Relaxed structures: R-3 TiNb3O6(10-11) on I-42d CuAlSe2(110)

1 cell of TiNb3O6(10-11) on 1 of CuAlSe2(110), with [1-10-1] along [1-11]; the film is strained by +3.6% and −0.2% in the plane and −0.9% along its normal. The learned potential PET-MAD placed the film on the substrate, for up to three pairs of terminations. DFT then relaxed up to 6 Å on each side of the interface, with the rest of the substrate held and the rest of the film rigid, and the same atoms of each slab alone.

The interface (12 Al, 12 Cu, 24 Nb, 48 O, 24 Se and 8 Ti atoms), relaxed in r2SCAN+rVV10:
128
Lattice="6.7721 0 0 -2.1821 6.4109 0 0 0 60.48" pbc="T T F"
Se 3.432 2.434 6.608
Se -1.087 5.699 7.003
Al 3.074 0.429 7.648
Cu 5.287 3.404 7.614
Cu 2.54 2.913 8.751
Se 2.338 5.476 8.941
Se 0.108 2.388 9.011
Al 4.545 6.397 8.955
Se 3.455 2.398 10.945
Al -1.056 3.22 10.921
Se -1.074 5.612 10.936
Cu 1.213 6.386 10.863
Cu 0 0 12.9
Se 0.033 2.411 12.892
Al 2.295 3.205 12.9
Se 2.319 5.603 12.908
Al 3.386 0 14.871
Se 3.41 2.398 14.863
Cu -1.091 3.205 14.871
Se -1.058 5.616 14.879
Al 0 0 16.842
Se 0.023 2.398 16.85
Cu 2.295 3.205 16.842
Se 2.328 5.616 16.834
Cu 3.386 0 18.813
Se 3.419 2.411 18.821
Al -1.091 3.205 18.813
Se -1.068 5.603 18.805
Cu 0 0 20.784
Se 0.033 2.411 20.776
Al 2.295 3.205 20.784
Se 2.319 5.603 20.792
Se 3.41 2.398 22.747
Al 3.386 0 22.755
Cu -1.091 3.205 22.755
Se -1.058 5.616 22.763
Al 0.032 0.02 24.73
Se 0.021 2.415 24.72
Se 2.369 5.599 24.711
Cu 2.305 3.182 24.755
Se 3.423 2.388 26.742
Al -1.092 3.226 26.69
Se -0.95 5.632 26.659
Cu 1.424 6.389 26.783
Cu 6.383 0.173 28.075
Se -0.091 2.469 28.675
Al 2.209 3.069 28.708
Se 2.293 5.474 28.83
O 2.751 2.3 30.217
O 5.471 0.978 30.897
Nb 3.447 0.522 31.079
O -0.735 6.288 31.28
Ti 4.25 5.78 31.433
O 4.576 3.91 31.835
O 2.206 5.196 31.812
Nb 2.719 3.048 32.156
Nb 5.311 2.1 32.547
O 0.752 2.555 32.688
O 6.238 0.129 33.194
Nb 1.644 0.681 33.259
Nb 2.038 6.062 33.666
O 0.155 5.254 33.968
O 2.543 3.916 34.136
O 5.533 2.832 34.505
Ti 0.526 3.487 34.554
Nb 3.564 2.185 34.711
O 1.526 1.643 35.074
O 4.313 0.399 35.554
O 0.719 3.828 36.395
O 3.501 2.567 36.878
Nb 1.437 2.039 37.239
Ti 4.491 0.711 37.398
O 6.261 1.354 37.448
O 2.456 0.292 37.809
O 2.64 5.356 37.996
Nb 0.744 4.544 38.306
Nb 3.365 3.531 38.686
O -1.218 4.026 38.823
O 4.256 1.635 39.254
Nb -0.33 2.131 39.389
Nb 2.289 1.12 39.762
O 0.39 0.299 40.073
O 0.585 5.372 40.256
O 3.549 4.301 40.625
Ti -1.453 4.95 40.671
Nb 1.6 3.624 40.835
O -0.456 3.102 41.196
O 2.314 1.83 41.677
O -1.281 5.26 42.517
O 1.501 3.998 43.001
Nb -0.562 3.471 43.362
Ti 2.492 2.142 43.52
O 4.262 2.785 43.571
O 0.457 1.724 43.932
O 2.823 0.377 44.118
Nb -1.256 5.975 44.429
Nb 1.366 4.962 44.808
O 3.554 5.458 44.945
O 2.256 3.067 45.377
Nb 4.442 3.563 45.512
Nb 0.289 2.551 45.885
O 5.162 1.73 46.196
O 0.768 0.393 46.379
O 1.549 5.732 46.747
Ti 3.319 6.382 46.794
Nb -0.399 5.055 46.957
O 4.317 4.534 47.318
O 0.314 3.262 47.799
O 5.674 0.28 48.64
O -0.501 5.451 49.111
Nb 4.226 4.91 49.506
Ti 0.484 3.622 49.638
O 2.262 4.281 49.736
O 5.259 3.187 50.065
O 0.879 1.864 50.22
Nb 5.786 1.041 50.522
Nb 1.536 0.015 50.905
O 3.754 0.522 50.967
O 0.269 4.556 51.515
Nb 2.498 5.02 51.666
Nb 5.11 4.05 52.113
O 3.227 3.195 52.383
O 5.57 1.932 52.484
Ti 3.572 1.296 52.652
O 1.755 0.857 52.856
Nb 6.58 0.122 53.085
O 2.308 6.199 53.41
O 5.09 4.891 53.86

The strained slab of R-3 TiNb3O6(10-11) alone (24 Nb, 48 O and 8 Ti atoms), relaxed in r2SCAN+rVV10:
80
Lattice="6.7721 0 0 -2.1821 6.4109 0 0 0 38.4" pbc="T T F"
O 2.774 2.215 7.442
O 5.546 0.897 7.923
Nb 3.464 0.573 8.207
O -0.672 6.269 8.446
Ti 4.304 5.765 8.646
O 2.321 5.166 8.834
O 4.66 3.89 8.931
Nb 2.779 3.029 9.212
Nb 5.38 2.07 9.644
O 0.812 2.546 9.802
O 6.297 0.13 10.339
Nb 1.723 0.684 10.388
Nb 2.089 6.046 10.779
O 0.215 5.248 11.079
O 2.586 3.928 11.263
O 5.59 2.824 11.577
Ti 0.607 3.485 11.654
Nb 3.634 2.188 11.81
O 1.594 1.646 12.192
O 4.361 0.397 12.657
O 0.767 3.826 13.498
O 3.548 2.565 13.982
Nb 1.485 2.038 14.343
Ti 4.539 0.709 14.501
O 6.309 1.352 14.551
O 2.504 0.29 14.912
O 2.688 5.354 15.099
Nb 0.792 4.542 15.409
Nb 3.413 3.529 15.789
O -1.171 4.024 15.926
O 4.304 1.633 16.358
Nb -0.282 2.129 16.492
Nb 2.337 1.118 16.866
O 0.437 0.296 17.176
O 0.633 5.37 17.359
O 3.597 4.299 17.728
Ti -1.406 4.948 17.774
Nb 1.648 3.622 17.938
O -0.408 3.1 18.299
O 2.362 1.828 18.78
O -1.233 5.258 19.62
O 1.549 3.996 20.104
Nb -0.515 3.469 20.465
Ti 2.54 2.14 20.623
O 4.31 2.783 20.674
O 0.505 1.722 21.035
O 2.871 0.374 21.222
Nb -1.208 5.973 21.532
Nb 1.414 4.96 21.911
O 3.602 5.456 22.049
O 2.304 3.065 22.48
Nb 4.49 3.561 22.615
Nb 0.337 2.549 22.988
O 5.21 1.728 23.299
O 0.816 0.391 23.482
O 1.597 5.73 23.851
Ti 3.367 6.38 23.897
Nb -0.351 5.053 24.06
O 4.365 4.532 24.422
O 0.362 3.26 24.902
O 5.722 0.278 25.743
O -0.453 5.449 26.215
Nb 4.274 4.908 26.609
Ti 0.532 3.62 26.741
O 2.31 4.279 26.84
O 5.306 3.185 27.168
O 0.926 1.862 27.324
Nb 5.834 1.039 27.625
Nb 1.584 0.013 28.008
O 3.801 0.52 28.07
O 0.317 4.554 28.618
Nb 2.546 5.018 28.77
Nb 5.158 4.048 29.217
O 3.275 3.193 29.486
O 5.618 1.93 29.588
Ti 3.62 1.294 29.756
O 1.803 0.855 29.959
Nb 6.628 0.12 30.188
O 2.356 6.197 30.514
O -1.634 4.889 30.963
